Relaxed structures: Al0.1875Ga0.8125As0.9375Sb0.0625/GaAs0.875P0.125 on AlAs(001)

Each layer is strained to the substrate's lattice, and an alloy is one quasirandom cell.

Bulk Al0.1875Ga0.8125As0.9375Sb0.0625, strained in its (001) plane (3 Al, 15 As, 13 Ga and 1 Sb atoms), relaxed in r2SCAN+rVV10:
32
Lattice="8.0115 0 0 0 8.0115 0 0 0 11.4005" pbc="T T T"
Al 0.102 0 0.622
Ga 3.923 0.001 0.64
Ga 0.001 4.002 0.714
Ga 4.005 4.003 0.714
Sb 6.014 0.003 2.139
As 2.003 4.007 2.138
As 6.008 4.007 2.144
As 2.002 8.008 2.14
Ga 2.003 2.007 3.561
Ga 6.005 2.09 3.642
Ga 6.006 5.926 3.645
Al 2.004 6.004 3.564
As 0.014 2.019 5.013
As 3.989 2.02 5.014
As 0.017 5.993 5.014
As 3.987 5.991 5.016
Ga 4.007 0.002 6.415
Ga 8.009 0.002 6.415
Ga 0.011 4.004 6.438
Ga 3.993 4.004 6.437
As 2.002 0 7.837
As 6.008 0.001 7.839
As 2.004 4.008 7.836
As 6.007 4.004 7.84
Ga 2.004 2.021 9.233
Al 2.003 5.993 9.238
Ga 6.006 2.004 9.259
Ga 6.006 6.007 9.26
As 0.014 2.021 10.658
As 3.99 2.018 10.662
As 0.016 5.987 10.659
As 3.989 5.99 10.663

A superlattice of the two layers (5 Al, 43 As, 43 Ga, 3 P and 2 Sb atoms), relaxed in r2SCAN:
96
Lattice="8.0115 0 0 0 8.0115 0 0 0 33.8595" pbc="T T T"
Al 0.098 0.009 0.626
Ga 3.936 0.002 0.653
Ga 0.005 4 0.742
Ga 4.003 4.004 0.752
As 2.003 0 2.14
Sb 6.021 0.004 2.155
As 2.001 4.006 2.165
As 6.011 4.007 2.168
Ga 2.003 2.003 3.576
Al 2.003 6.01 3.574
Ga 6.007 2.09 3.659
Ga 6.009 5.927 3.66
As 0.016 2.018 5.026
As 3.989 2.018 5.026
As 0.02 5.994 5.025
As 3.986 5.992 5.023
Ga 4.007 0 6.423
Ga 8.01 0.001 6.424
Ga 0.013 4.005 6.447
Ga 3.993 4.005 6.445
As 6.008 0 7.844
As 2.005 4.009 7.844
As 6.007 4.004 7.847
As 2.003 8.009 7.842
Ga 2.004 2.018 9.235
Al 2.003 5.994 9.242
Ga 6.006 2.001 9.264
Ga 6.006 6.009 9.266
As 0.016 2.017 10.659
As 3.988 2.014 10.664
As 0.018 5.99 10.662
As 3.987 5.993 10.665
Al 0.107 -0.001 12.028
Ga 3.92 0 12.048
Ga 0.001 4.001 12.109
Ga 4.004 4.003 12.108
Sb 6.015 0.004 13.538
As 2.003 4.006 13.528
As 6.007 4.006 13.532
As 2.001 8.008 13.555
Ga 2.003 2.02 14.965
Ga 6.003 2.095 15.034
Ga 6.008 5.921 15.032
Al 2 5.99 14.964
As 0.008 2.032 16.406
As 3.993 2.033 16.411
As 0.011 5.977 16.407
As 3.991 5.975 16.407
Ga 8.006 0 17.778
Ga 4.009 8.009 17.779
Ga 4.027 4.005 17.859
Ga 7.984 4.004 17.856
As 2 0.002 19.187
As 6.009 0.003 19.187
As 1.999 4.004 19.233
P 6.008 4.003 19.196
Ga 1.998 1.996 20.611
Ga 6.011 2.047 20.562
Ga 2 6.016 20.604
Ga 6.008 5.965 20.554
As 4.015 2.006 21.986
As 8 2.006 22.005
As 4.015 6.006 21.982
As 7.999 6.005 21.986
Ga 4.013 0 23.386
Ga -0.001 4.016 23.407
Ga 4.005 4.006 23.39
Ga 8.002 8.001 23.401
As 2.011 4.015 24.804
As 5.999 4.015 24.801
As 2.011 8.003 24.804
As 5.999 8.003 24.801
Ga 2.006 2.009 26.2
Ga 6.005 2.001 26.183
Ga 2.05 6.002 26.235
Ga 5.962 6.011 26.219
As 4.017 2.006 27.594
As 8 2.008 27.592
P 4.017 6.005 27.59
As 8 6.005 27.587
Ga 4.01 7.964 28.944
Ga 7.957 4.01 29.001
Ga 4.059 4.053 28.962
Ga 8.008 8.009 28.982
As 2.013 4.016 30.313
P 5.998 4.017 30.36
As 2.013 8.003 30.367
As 5.999 8.003 30.374
Ga 2.016 2.036 31.727
Ga 5.995 2.055 31.724
Ga 2.005 5.978 31.745
Ga 6.007 5.959 31.744
As 0.009 2.037 33.124
As 0.01 5.978 33.149
As 3.997 2.033 33.151
As 3.996 5.979 33.156
